Relaxed structures: C2/m Ni3Sn4(100) on I4/mmm SrO2(001)

5 cells of Ni3Sn4(100) on 8 of SrO2(001), with [001] along [110]; the film is strained by −1.1% and −4.0% in the plane and +2.4% along its normal. The learned potential PET-MAD placed the film on the substrate, for up to three pairs of terminations. DFT then relaxed up to 6 Å on each side of the interface, with the rest of the substrate held and the rest of the film rigid, and the same atoms of each slab alone.

The interface (30 Ni, 96 O, 40 Sn and 48 Sr atoms), relaxed in r2SCAN+rVV10:
214
Lattice="3.5317 3.5317 0 -14.1266 14.1266 0 0 0 44.8" pbc="T T F"
O -0.004 3.525 6.948
O -3.535 7.056 6.948
O -0.004 7.056 6.948
O -7.067 10.588 6.948
O -3.535 10.588 6.948
O -10.599 14.12 6.948
O -7.067 14.12 6.948
O -10.599 17.651 6.948
Sr -1.77 5.291 7.746
Sr 1.762 5.291 7.746
Sr -5.301 8.822 7.746
Sr -1.77 8.822 7.746
Sr -8.833 12.354 7.746
Sr -5.301 12.354 7.746
Sr -12.365 15.886 7.746
Sr -8.833 15.886 7.746
O -0.003 3.525 8.456
O -3.535 7.057 8.456
O -0.003 7.057 8.456
O -7.066 10.588 8.456
O -3.535 10.588 8.456
O -10.598 14.12 8.456
O -7.066 14.12 8.456
O -10.598 17.652 8.456
O 1.756 1.771 10.3
O -1.775 5.303 10.3
O 1.756 5.303 10.3
O -5.307 8.835 10.3
O -1.775 8.835 10.3
O -8.839 12.366 10.3
O -5.307 12.366 10.3
O -8.839 15.898 10.3
Sr -0.005 3.532 11.051
Sr 3.527 3.532 11.051
Sr -3.536 7.064 11.051
Sr -0.005 7.064 11.051
Sr -7.068 10.595 11.051
Sr -3.536 10.595 11.051
Sr -10.6 14.127 11.051
Sr -7.068 14.127 11.051
O -1.766 1.766 11.791
O 1.766 1.766 11.791
O -5.297 5.297 11.791
O -1.766 5.298 11.791
O -8.829 8.829 11.791
O -5.298 8.829 11.791
O -12.361 12.361 11.791
O -8.829 12.361 11.791
O 0 0 13.613
O -3.532 3.532 13.613
O 0 3.532 13.613
O -7.063 7.063 13.613
O -3.532 7.063 13.613
O -10.595 10.595 13.613
O -7.063 10.595 13.613
O -10.595 14.127 13.613
Sr -1.766 1.766 14.362
Sr 1.766 1.766 14.362
Sr -5.297 5.297 14.362
Sr -1.766 5.298 14.362
Sr -8.829 8.829 14.362
Sr -5.298 8.829 14.362
Sr -12.361 12.361 14.362
Sr -8.829 12.361 14.362
O 0 0 15.111
O -3.532 3.532 15.111
O 0 3.532 15.111
O -7.063 7.063 15.111
O -3.532 7.063 15.111
O -10.595 10.595 15.111
O -7.063 10.595 15.111
O -10.595 14.127 15.111
O -1.766 1.766 16.933
O 1.766 1.766 16.933
O -5.297 5.297 16.933
O -1.766 5.298 16.933
O -8.829 8.829 16.933
O -5.298 8.829 16.933
O -12.361 12.361 16.933
O -8.829 12.361 16.933
Sr 0 0 17.682
Sr -3.532 3.532 17.682
Sr 0 3.532 17.682
Sr -7.063 7.063 17.682
Sr -3.532 7.063 17.682
Sr -10.595 10.595 17.682
Sr -7.063 10.595 17.682
Sr -10.595 14.127 17.682
O -1.766 1.766 18.431
O 1.766 1.766 18.431
O -5.297 5.297 18.431
O -1.766 5.298 18.431
O -8.829 8.829 18.431
O -5.298 8.829 18.431
O -12.361 12.361 18.431
O -8.829 12.361 18.431
O 0 0 20.254
O -3.532 3.532 20.254
O 0 3.532 20.254
O -7.063 7.063 20.254
O -3.532 7.063 20.254
O -10.595 10.595 20.254
O -7.063 10.595 20.254
O -10.595 14.127 20.254
Sr -5.317 8.866 20.835
Sr -12.359 15.886 20.817
Sr -1.762 5.313 20.89
Sr -8.827 12.352 20.9
Sr -5.313 5.325 21.025
Sr -1.75 1.796 21.221
Sr -8.809 8.833 21.201
Sr -12.347 12.359 21.211
O 3.494 3.533 21.744
O -3.578 3.596 21.738
O 0.023 3.562 21.731
O -7.002 7.033 21.749
O -3.554 7.105 21.741
O -7.012 10.578 21.742
O -7.076 14.108 21.734
O -10.645 14.189 21.725
O -5.355 5.476 23.591
O -8.731 8.828 23.592
O -1.784 1.898 23.706
O -12.308 12.352 23.671
O -8.775 12.346 23.872
O -1.711 5.515 23.983
Sr 0.065 3.621 24.131
Sr -10.57 14.119 24.115
Sr -3.452 3.657 24.209
Sr -3.583 7.205 24.25
Sr -10.523 10.533 24.182
Sr -7.044 10.594 24.283
Sr -10.61 17.521 24.253
Sr -7.086 7.285 24.412
O 1.618 1.696 24.604
O -5.15 8.991 24.793
O -1.78 8.837 25.087
O -9.32 12.353 25.315
O -2.276 5.41 25.465
O -6.627 12.313 26.026
O -10.456 15.506 26.207
Ni -12.225 15.175 26.44
O -7.281 8.95 26.461
O 0.043 0.748 26.587
O 0.677 4.218 26.582
Ni -5.395 9.187 26.685
Ni 0.069 2.543 26.804
Ni -2.023 6.518 26.929
Ni -8.252 12.617 26.875
Sn -5.415 11.884 27.526
Sn 0.32 6.06 27.585
Sn -3.007 8.815 27.595
Sn -9.078 14.793 27.568
Sn 2.412 3.21 27.855
Sn -3.488 5.615 28.73
Sn -9.298 11.404 28.731
Sn -11.957 14.128 28.818
Sn -6.177 8.386 28.902
Sn -0.642 2.861 29.106
Ni -7.319 13.01 29.238
Ni -4.512 10.223 29.252
Ni -1.721 7.414 29.352
Ni -10.19 15.913 29.544
Ni 1.121 4.606 29.661
Ni -8.447 9.093 30.1
Ni 0.015 0.639 30.291
Ni -2.854 3.526 30.299
Ni -5.649 6.276 30.255
Ni -11.291 11.945 30.326
Sn -6.758 10.884 30.663
Sn -1.123 5.32 30.772
Sn -3.846 8.018 30.765
Sn -9.496 13.675 30.755
Sn 1.807 2.375 30.88
Sn -7.309 7.494 31.905
Sn -10.064 10.285 31.874
Sn -1.635 1.855 32.031
Sn -4.46 4.693 31.954
Sn -12.896 13.148 31.983
Ni 0.751 1.396 32.829
Ni -2.075 4.221 32.829
Ni -4.9 7.046 32.829
Ni -7.725 9.872 32.829
Ni -10.551 12.697 32.829
Sn 0.268 3.737 33.743
Sn -2.557 6.562 33.743
Sn -5.382 9.388 33.743
Sn -8.208 12.213 33.743
Sn -11.033 15.039 33.743
Sn -0.256 0.386 34.897
Sn -3.081 3.212 34.897
Sn -5.907 6.037 34.897
Sn -8.732 8.862 34.897
Sn -11.557 11.688 34.897
Ni 1.492 2.135 35.385
Ni -1.333 4.961 35.385
Ni -4.159 7.786 35.385
Ni -6.984 10.611 35.385
Ni -9.809 13.437 35.385
Ni 1.099 4.569 36.138
Ni -1.726 7.394 36.138
Ni -4.552 10.22 36.138
Ni -7.377 13.045 36.138
Ni -10.202 15.87 36.138
Sn -0.703 2.77 36.933
Sn -3.529 5.595 36.933
Sn -6.354 8.42 36.933
Sn -9.179 11.246 36.933
Sn -12.005 14.071 36.933
Sn 2.253 2.901 37.897
Sn -0.572 5.726 37.897
Sn -3.397 8.551 37.897
Sn -6.223 11.377 37.897
Sn -9.048 14.202 37.897

The strained slab of C2/m Ni3Sn4(100) alone (30 Ni and 40 Sn atoms), relaxed in r2SCAN+rVV10:
70
Lattice="3.5317 3.5317 0 -14.1266 14.1266 0 0 0 25.6" pbc="T T F"
Sn -5 5.786 6.906
Ni -3.185 7.424 7.814
Sn -0.853 6.508 7.986
Ni 0.725 4.68 8.196
Ni -7.022 12.95 8.235
Sn 3.131 3.857 8.435
Sn -8.594 14.86 8.528
Sn -4.83 11.838 8.556
Sn -5.381 8.435 9.006
Ni -2.927 9.562 8.985
Sn -1.122 3.18 9.122
Ni 1.28 2.309 9.244
Sn -8.963 11.342 9.352
Sn -11.746 14.171 9.487
Sn -3.565 5.727 9.647
Ni -1.781 7.547 10.23
Ni -10.202 16.045 10.263
Ni 1.189 4.702 10.443
Ni -7.384 13.235 10.478
Ni -4.514 10.362 10.552
Ni -2.828 3.599 11.044
Ni -11.273 12.109 11.008
Ni 0.114 0.784 11.065
Ni -8.517 9.232 11.103
Ni -5.595 6.478 11.205
Sn -1.072 5.354 11.509
Sn -6.767 10.943 11.489
Sn -3.821 8.185 11.642
Sn -9.53 13.841 11.612
Sn 1.805 2.577 11.67
Sn -1.577 2.024 12.745
Sn -12.878 13.3 12.735
Sn -4.415 4.791 12.775
Sn -7.244 7.691 12.806
Sn -10.076 10.479 12.781
Ni 0.769 1.542 13.657
Ni -2.056 4.367 13.657
Ni -4.881 7.193 13.657
Ni -7.707 10.018 13.657
Ni -10.532 12.843 13.657
Sn 0.287 3.883 14.572
Sn -2.538 6.709 14.572
Sn -5.363 9.534 14.572
Sn -8.189 12.36 14.572
Sn -11.014 15.185 14.572
Sn -0.237 0.533 15.725
Sn -3.062 3.358 15.725
Sn -5.888 6.183 15.725
Sn -8.713 9.009 15.725
Sn -11.538 11.834 15.725
Ni 1.511 2.282 16.213
Ni -1.315 5.107 16.213
Ni -4.14 7.932 16.213
Ni -6.965 10.758 16.213
Ni -9.791 13.583 16.213
Ni 1.118 4.715 16.966
Ni -1.707 7.54 16.966
Ni -4.533 10.366 16.966
Ni -7.358 13.191 16.966
Ni -10.183 16.017 16.966
Sn -0.684 2.916 17.761
Sn -3.51 5.741 17.761
Sn -6.335 8.567 17.761
Sn -9.161 11.392 17.761
Sn -11.986 14.217 17.761
Sn 2.272 3.047 18.725
Sn -0.553 5.872 18.725
Sn -3.378 8.698 18.725
Sn -6.204 11.523 18.725
Sn -9.029 14.348 18.725

The interface (30 Ni, 96 O, 40 Sn and 48 Sr atoms), relaxed in r2SCAN+rVV10:
214
Lattice="3.5317 3.5317 0 -14.1266 14.1266 0 0 0 44.8" pbc="T T F"
O -0.004 3.525 6.602
O -3.535 7.056 6.602
O -0.004 7.056 6.602
O -7.067 10.588 6.602
O -3.535 10.588 6.602
O -10.599 14.12 6.602
O -7.067 14.12 6.602
O -10.599 17.651 6.602
Sr -1.77 5.291 7.401
Sr 1.762 5.291 7.401
Sr -5.301 8.822 7.401
Sr -1.77 8.822 7.401
Sr -8.833 12.354 7.401
Sr -5.301 12.354 7.401
Sr -12.365 15.886 7.401
Sr -8.833 15.886 7.401
O -0.003 3.525 8.11
O -3.535 7.057 8.11
O -0.003 7.057 8.11
O -7.066 10.588 8.11
O -3.535 10.588 8.11
O -10.598 14.12 8.11
O -7.066 14.12 8.11
O -10.598 17.652 8.11
O 1.756 1.771 9.954
O -1.775 5.303 9.954
O 1.756 5.303 9.954
O -5.307 8.835 9.954
O -1.775 8.835 9.954
O -8.839 12.366 9.954
O -5.307 12.366 9.954
O -8.839 15.898 9.954
Sr -0.005 3.532 10.705
Sr 3.527 3.532 10.705
Sr -3.536 7.064 10.705
Sr -0.005 7.064 10.705
Sr -7.068 10.595 10.705
Sr -3.536 10.595 10.705
Sr -10.6 14.127 10.705
Sr -7.068 14.127 10.705
O -1.766 1.766 11.445
O 1.766 1.766 11.445
O -5.297 5.297 11.445
O -1.766 5.298 11.445
O -8.829 8.829 11.445
O -5.298 8.829 11.445
O -12.361 12.361 11.445
O -8.829 12.361 11.445
O 0 0 13.268
O -3.532 3.532 13.268
O 0 3.532 13.268
O -7.063 7.063 13.268
O -3.532 7.063 13.268
O -10.595 10.595 13.268
O -7.063 10.595 13.268
O -10.595 14.127 13.268
Sr -1.766 1.766 14.017
Sr 1.766 1.766 14.017
Sr -5.297 5.297 14.017
Sr -1.766 5.298 14.017
Sr -8.829 8.829 14.017
Sr -5.298 8.829 14.017
Sr -12.361 12.361 14.017
Sr -8.829 12.361 14.017
O 0 0 14.766
O -3.532 3.532 14.766
O 0 3.532 14.766
O -7.063 7.063 14.766
O -3.532 7.063 14.766
O -10.595 10.595 14.766
O -7.063 10.595 14.766
O -10.595 14.127 14.766
O -1.766 1.766 16.588
O 1.766 1.766 16.588
O -5.297 5.297 16.588
O -1.766 5.298 16.588
O -8.829 8.829 16.588
O -5.298 8.829 16.588
O -12.361 12.361 16.588
O -8.829 12.361 16.588
Sr 0 0 17.337
Sr -3.532 3.532 17.337
Sr 0 3.532 17.337
Sr -7.063 7.063 17.337
Sr -3.532 7.063 17.337
Sr -10.595 10.595 17.337
Sr -7.063 10.595 17.337
Sr -10.595 14.127 17.337
O -1.766 1.766 18.086
O 1.766 1.766 18.086
O -5.297 5.297 18.086
O -1.766 5.298 18.086
O -8.829 8.829 18.086
O -5.298 8.829 18.086
O -12.361 12.361 18.086
O -8.829 12.361 18.086
O 0 0 19.908
O -3.532 3.532 19.908
O 0 3.532 19.908
O -7.063 7.063 19.908
O -3.532 7.063 19.908
O -10.595 10.595 19.908
O -7.063 10.595 19.908
O -10.595 14.127 19.908
Sr -1.76 5.278 20.453
Sr -8.837 12.37 20.541
Sr -8.809 8.818 20.636
Sr -1.793 8.827 20.642
Sr -1.742 1.746 20.697
Sr 1.783 1.801 20.706
Sr -12.362 12.366 20.667
Sr -5.291 8.846 20.809
O -0.128 3.666 21.4
O -3.458 6.93 21.388
O -7.031 7.07 21.398
O -0.03 7.06 21.397
O -10.574 10.575 21.404
O -7.142 10.687 21.384
O -10.496 14.027 21.396
O -14.041 14.166 21.373
O 1.85 1.891 23.064
O -1.733 1.839 23.221
O -1.75 8.701 23.22
O -8.869 8.905 23.247
O -5.303 8.923 23.267
O -12.346 12.354 23.284
O -9.011 12.514 23.71
Sr 0.016 0.043 23.77
Sr -3.699 7.101 23.837
Sr -6.983 10.545 23.788
Sr -0.032 6.928 23.886
Sr -10.834 14.346 23.933
Sr -6.986 7.053 23.982
Sr -7.092 14.139 24
Sr 0.197 3.272 24.185
O -1.852 5.105 24.677
O 1.715 5.238 24.709
O -1.82 8.488 24.703
O -8.776 8.784 24.738
O -8.848 15.81 24.783
O -8.689 12.232 25.148
O -12.72 15.459 25.467
O -5.166 7.613 25.702
O 0.011 3.952 26.683
Sn -1.698 5.017 26.685
Sn -9.433 13.088 27.125
Sn -4.174 7.664 27.334
Sn -6.685 10.346 27.306
Sn -12.409 15.694 27.335
Ni 1.063 3.991 28.141
Ni -1.84 6.999 28.194
Ni -10.092 15.33 28.206
Ni -7.274 12.605 28.266
Ni -4.457 9.908 28.367
Sn -2.932 2.965 28.8
Sn -0.071 0.076 28.985
Sn -11.206 11.506 28.965
Sn -5.607 5.854 29.088
Sn -8.388 8.77 29.069
Sn 0.068 3.083 30.186
Sn -2.694 5.896 30.239
Sn -8.322 11.617 30.239
Sn -11.172 14.405 30.231
Sn -5.511 8.803 30.263
Ni 1.821 4.876 30.527
Ni -0.932 7.666 30.644
Ni -6.566 13.395 30.733
Ni -9.415 16.182 30.667
Ni -3.728 10.559 30.783
Ni 0.744 0.943 31.545
Ni -2.061 3.73 31.564
Ni -4.851 6.593 31.603
Ni -7.687 9.434 31.618
Ni -10.526 12.255 31.577
Sn 2.521 2.718 32.075
Sn -0.276 5.511 32.065
Sn -3.073 8.347 32.099
Sn -5.926 11.214 32.116
Sn -8.753 14.029 32.097
Sn -0.854 2.137 33.271
Sn -3.68 4.962 33.271
Sn -6.505 7.788 33.271
Sn -9.33 10.613 33.271
Sn -12.155 13.438 33.271
Ni 1.506 1.672 34.129
Ni -1.319 4.497 34.129
Ni -4.144 7.323 34.129
Ni -6.97 10.148 34.129
Ni -9.795 12.973 34.129
Sn 1.036 4.024 35.02
Sn -1.79 6.85 35.02
Sn -4.615 9.675 35.02
Sn -7.44 12.5 35.02
Sn -10.266 15.326 35.02
Sn 0.555 0.717 36.3
Sn -2.271 3.543 36.3
Sn -5.096 6.368 36.3
Sn -7.921 9.193 36.3
Sn -10.747 12.019 36.3
Ni 2.306 2.47 36.642
Ni -0.519 5.295 36.642
Ni -3.345 8.12 36.642
Ni -6.17 10.945 36.642
Ni -8.995 13.771 36.642
Ni 1.9 4.887 37.368
Ni -0.926 7.713 37.368
Ni -3.751 10.538 37.368
Ni -6.576 13.363 37.368
Ni -9.402 16.189 37.368
Sn 0.168 3.157 38.16
Sn -2.658 5.982 38.16
Sn -5.483 8.808 38.16
Sn -8.308 11.633 38.16
Sn -11.134 14.458 38.16

The strained slab of C2/m Ni3Sn4(100) alone (30 Ni and 40 Sn atoms), relaxed in r2SCAN+rVV10:
70
Lattice="3.5317 3.5317 0 -14.1266 14.1266 0 0 0 24" pbc="T T F"
Sn 1.748 1.913 6.546
Sn -1.078 4.738 6.546
Sn -3.903 7.564 6.546
Sn -6.728 10.389 6.546
Sn -9.554 13.214 6.546
Ni 1.171 4.161 7.514
Ni -1.655 6.987 7.514
Ni -4.48 9.812 7.514
Ni -7.305 12.637 7.514
Ni -10.131 15.463 7.514
Sn 0.073 0.238 8.3
Sn -2.753 3.063 8.3
Sn -5.578 5.889 8.3
Sn -8.403 8.714 8.3
Sn -11.229 11.539 8.3
Sn 0.144 3.135 9.485
Sn -2.681 5.96 9.485
Sn -5.506 8.785 9.485
Sn -8.332 11.611 9.485
Sn -11.157 14.436 9.485
Ni 1.914 4.905 10.008
Ni -0.911 7.73 10.008
Ni -3.736 10.555 10.008
Ni -6.562 13.381 10.008
Ni -9.387 16.206 10.008
Ni 0.786 0.951 10.879
Ni -2.04 3.776 10.879
Ni -4.865 6.601 10.879
Ni -7.691 9.427 10.879
Ni -10.516 12.252 10.879
Sn 2.556 2.721 11.37
Sn -0.269 5.546 11.37
Sn -3.095 8.372 11.37
Sn -5.92 11.197 11.37
Sn -8.745 14.022 11.37
Sn -0.841 2.15 12.559
Sn -3.666 4.975 12.559
Sn -6.492 7.801 12.559
Sn -9.317 10.626 12.559
Sn -12.142 13.451 12.559
Ni 1.52 1.685 13.417
Ni -1.306 4.51 13.417
Ni -4.131 7.336 13.417
Ni -6.956 10.161 13.417
Ni -9.782 12.986 13.417
Sn 1.049 4.037 14.308
Sn -1.776 6.863 14.308
Sn -4.602 9.688 14.308
Sn -7.427 12.513 14.308
Sn -10.252 15.339 14.308
Sn 0.568 0.73 15.588
Sn -2.257 3.556 15.588
Sn -5.082 6.381 15.588
Sn -7.908 9.206 15.588
Sn -10.733 12.032 15.588
Ni 2.319 2.482 15.93
Ni -0.506 5.308 15.93
Ni -3.331 8.133 15.93
Ni -6.157 10.958 15.93
Ni -8.982 13.784 15.93
Ni 1.913 4.9 16.656
Ni -0.912 7.726 16.656
Ni -3.738 10.551 16.656
Ni -6.563 13.376 16.656
Ni -9.388 16.202 16.656
Sn 0.181 3.17 17.448
Sn -2.644 5.995 17.448
Sn -5.47 8.821 17.448
Sn -8.295 11.646 17.448
Sn -11.12 14.471 17.448

The interface (30 Ni, 96 O, 40 Sn and 48 Sr atoms), relaxed in r2SCAN+rVV10:
214
Lattice="3.5317 3.5317 0 -14.1266 14.1266 0 0 0 44.8" pbc="T T F"
O -0.004 3.525 6.724
O -3.535 7.056 6.724
O -0.004 7.056 6.724
O -7.067 10.588 6.724
O -3.535 10.588 6.724
O -10.599 14.12 6.724
O -7.067 14.12 6.724
O -10.599 17.651 6.724
Sr -1.77 5.291 7.522
Sr 1.762 5.291 7.522
Sr -5.301 8.822 7.522
Sr -1.77 8.822 7.522
Sr -8.833 12.354 7.522
Sr -5.301 12.354 7.522
Sr -12.365 15.886 7.522
Sr -8.833 15.886 7.522
O -0.003 3.525 8.232
O -3.535 7.057 8.232
O -0.003 7.057 8.232
O -7.066 10.588 8.232
O -3.535 10.588 8.232
O -10.598 14.12 8.232
O -7.066 14.12 8.232
O -10.598 17.652 8.232
O 1.756 1.771 10.076
O -1.775 5.303 10.076
O 1.756 5.303 10.076
O -5.307 8.835 10.076
O -1.775 8.835 10.076
O -8.839 12.366 10.076
O -5.307 12.366 10.076
O -8.839 15.898 10.076
Sr -0.005 3.532 10.827
Sr 3.527 3.532 10.827
Sr -3.536 7.064 10.827
Sr -0.005 7.064 10.827
Sr -7.068 10.595 10.827
Sr -3.536 10.595 10.827
Sr -10.6 14.127 10.827
Sr -7.068 14.127 10.827
O -1.766 1.766 11.567
O 1.766 1.766 11.567
O -5.297 5.297 11.567
O -1.766 5.298 11.567
O -8.829 8.829 11.567
O -5.298 8.829 11.567
O -12.361 12.361 11.567
O -8.829 12.361 11.567
O 0 0 13.389
O -3.532 3.532 13.389
O 0 3.532 13.389
O -7.063 7.063 13.389
O -3.532 7.063 13.389
O -10.595 10.595 13.389
O -7.063 10.595 13.389
O -10.595 14.127 13.389
Sr -1.766 1.766 14.138
Sr 1.766 1.766 14.138
Sr -5.297 5.297 14.138
Sr -1.766 5.298 14.138
Sr -8.829 8.829 14.138
Sr -5.298 8.829 14.138
Sr -12.361 12.361 14.138
Sr -8.829 12.361 14.138
O 0 0 14.887
O -3.532 3.532 14.887
O 0 3.532 14.887
O -7.063 7.063 14.887
O -3.532 7.063 14.887
O -10.595 10.595 14.887
O -7.063 10.595 14.887
O -10.595 14.127 14.887
O -1.766 1.766 16.709
O 1.766 1.766 16.709
O -5.297 5.297 16.709
O -1.766 5.298 16.709
O -8.829 8.829 16.709
O -5.298 8.829 16.709
O -12.361 12.361 16.709
O -8.829 12.361 16.709
Sr 0 0 17.458
Sr -3.532 3.532 17.458
Sr 0 3.532 17.458
Sr -7.063 7.063 17.458
Sr -3.532 7.063 17.458
Sr -10.595 10.595 17.458
Sr -7.063 10.595 17.458
Sr -10.595 14.127 17.458
O -1.766 1.766 18.207
O 1.766 1.766 18.207
O -5.297 5.297 18.207
O -1.766 5.298 18.207
O -8.829 8.829 18.207
O -5.298 8.829 18.207
O -12.361 12.361 18.207
O -8.829 12.361 18.207
O 0 0 20.03
O -3.532 3.532 20.03
O 0 3.532 20.03
O -7.063 7.063 20.03
O -3.532 7.063 20.03
O -10.595 10.595 20.03
O -7.063 10.595 20.03
O -10.595 14.127 20.03
Sr -5.309 8.836 20.739
Sr -12.347 12.351 20.74
Sr -1.77 5.299 20.765
Sr 1.766 5.288 20.762
Sr -1.771 8.822 20.77
Sr -5.319 12.366 20.763
Sr -12.355 15.891 20.77
Sr -8.806 12.38 20.945
O -0.014 0.024 21.519
O -3.527 3.527 21.518
O -0.023 3.534 21.511
O -3.557 7.064 21.515
O -7.028 10.519 21.515
O -10.57 10.63 21.512
O -3.506 10.566 21.516
O -10.644 14.174 21.505
O -1.792 8.814 23.34
O -5.321 12.324 23.324
O 1.784 1.788 23.373
O -1.765 5.319 23.354
O 1.742 5.271 23.369
O -12.385 12.39 23.357
O -8.804 12.465 23.43
O -5.307 8.919 23.498
Sr -10.539 14.075 23.931
Sr -0.017 3.502 23.977
Sr -3.564 7.046 24.01
Sr -7.074 7.099 24.034
Sr -10.528 10.649 24.015
Sr -7.232 10.657 24.049
Sr -3.53 3.534 24.079
Sr -14.094 14.124 24.103
O -1.784 8.772 24.848
O -5.365 12.171 24.814
O 1.766 1.793 24.876
O -1.769 5.292 24.859
O 1.735 5.277 24.887
O -8.834 15.857 24.862
O -5.278 8.696 25.001
O -8.88 11.296 25.987
Sn -5.014 9.688 27.195
Sn -7.821 12.518 27.187
Sn 0.741 4.077 27.302
Sn -2.1 6.859 27.256
Sn -10.59 15.36 27.265
Ni -9.584 10.732 27.649
Ni -1.007 2.334 27.909
Ni -3.857 5.133 27.881
Ni -6.744 7.961 27.892
Ni -12.31 13.607 27.906
Ni -4.277 7.575 28.607
Ni -7.127 10.412 28.646
Ni 1.415 1.929 28.678
Ni -1.425 4.753 28.671
Ni -9.88 13.194 28.662
Sn 3.188 3.69 29.021
Sn 0.344 6.519 29.025
Sn -2.51 9.334 28.974
Sn -5.358 12.166 29.007
Sn -8.132 14.977 29.033
Sn -0.212 3.135 30.32
Sn -3.063 5.971 30.293
Sn -5.874 8.775 30.283
Sn -8.716 11.585 30.285
Sn -11.512 14.441 30.309
Ni 2.163 2.688 31.147
Ni -0.682 5.513 31.135
Ni -3.507 8.336 31.123
Ni -6.341 11.144 31.121
Ni -9.146 13.964 31.131
Sn 1.676 5.042 32.025
Sn -1.15 7.865 32.017
Sn -3.976 10.689 32.012
Sn -6.801 13.5 32.029
Sn -9.613 16.332 32.02
Sn 1.119 1.648 33.184
Sn -1.707 4.473 33.184
Sn -4.532 7.298 33.184
Sn -7.357 10.124 33.184
Sn -10.183 12.949 33.184
Ni 2.883 3.417 33.712
Ni 0.058 6.242 33.712
Ni -2.768 9.067 33.712
Ni -5.593 11.893 33.712
Ni -8.418 14.718 33.712
Ni -1.056 2.3 34.528
Ni -3.882 5.125 34.528
Ni -6.707 7.951 34.528
Ni -9.532 10.776 34.528
Ni -12.358 13.601 34.528
Sn 0.709 4.066 35.094
Sn -2.117 6.891 35.094
Sn -4.942 9.717 35.094
Sn -7.768 12.542 35.094
Sn -10.593 15.367 35.094
Sn 0.084 0.615 36.294
Sn -2.741 3.44 36.294
Sn -5.567 6.265 36.294
Sn -8.392 9.091 36.294
Sn -11.217 11.916 36.294
Ni -0.326 3.031 37.03
Ni -3.151 5.857 37.03
Ni -5.977 8.682 37.03
Ni -8.802 11.507 37.03
Ni -11.627 14.333 37.03
Sn 1.915 2.447 38.027
Sn -0.911 5.272 38.027
Sn -3.736 8.098 38.027
Sn -6.561 10.923 38.027
Sn -9.386 13.748 38.027

The strained slab of C2/m Ni3Sn4(100) alone (30 Ni and 40 Sn atoms), relaxed in r2SCAN+rVV10:
70
Lattice="3.5317 3.5317 0 -14.1266 14.1266 0 0 0 24" pbc="T T F"
Sn 0.689 4.063 6.615
Sn -2.136 6.888 6.615
Sn -4.961 9.713 6.615
Sn -7.787 12.539 6.615
Sn -10.612 15.364 6.615
Ni -1.048 2.325 7.301
Ni -3.873 5.151 7.3
Ni -6.698 7.976 7.3
Ni -9.524 10.801 7.301
Ni -12.349 13.627 7.3
Ni 1.378 1.925 8.066
Ni -1.448 4.751 8.066
Ni -4.273 7.576 8.066
Ni -7.098 10.402 8.066
Ni -9.924 13.227 8.066
Sn 3.138 3.686 8.418
Sn 0.313 6.512 8.418
Sn -2.512 9.337 8.418
Sn -5.337 12.162 8.418
Sn -8.163 14.988 8.418
Sn -0.212 3.162 9.703
Sn -3.037 5.987 9.703
Sn -5.862 8.812 9.703
Sn -8.688 11.638 9.703
Sn -11.513 14.463 9.703
Ni 2.155 2.703 10.563
Ni -0.671 5.528 10.563
Ni -3.496 8.353 10.564
Ni -6.321 11.179 10.563
Ni -9.147 14.004 10.563
Sn 1.688 5.062 11.432
Sn -1.137 7.887 11.432
Sn -3.962 10.712 11.432
Sn -6.788 13.538 11.432
Sn -9.613 16.363 11.432
Sn 1.126 1.671 12.606
Sn -1.699 4.497 12.606
Sn -4.524 7.322 12.606
Sn -7.35 10.147 12.606
Sn -10.175 12.973 12.606
Ni 2.891 3.44 13.134
Ni 0.065 6.266 13.134
Ni -2.76 9.091 13.134
Ni -5.585 11.916 13.134
Ni -8.411 14.742 13.134
Ni -1.049 2.324 13.949
Ni -3.874 5.149 13.949
Ni -6.699 7.974 13.949
Ni -9.525 10.8 13.949
Ni -12.35 13.625 13.949
Sn 0.716 4.09 14.516
Sn -2.109 6.915 14.516
Sn -4.934 9.741 14.516
Sn -7.76 12.566 14.516
Sn -10.585 15.391 14.516
Sn 0.092 0.639 15.716
Sn -2.734 3.464 15.716
Sn -5.559 6.289 15.716
Sn -8.384 9.115 15.716
Sn -11.21 11.94 15.716
Ni -0.318 3.055 16.451
Ni -3.144 5.88 16.451
Ni -5.969 8.706 16.451
Ni -8.794 11.531 16.451
Ni -11.62 14.356 16.451
Sn 1.923 2.471 17.449
Sn -0.903 5.296 17.449
Sn -3.728 8.121 17.449
Sn -6.553 10.947 17.449
Sn -9.379 13.772 17.449
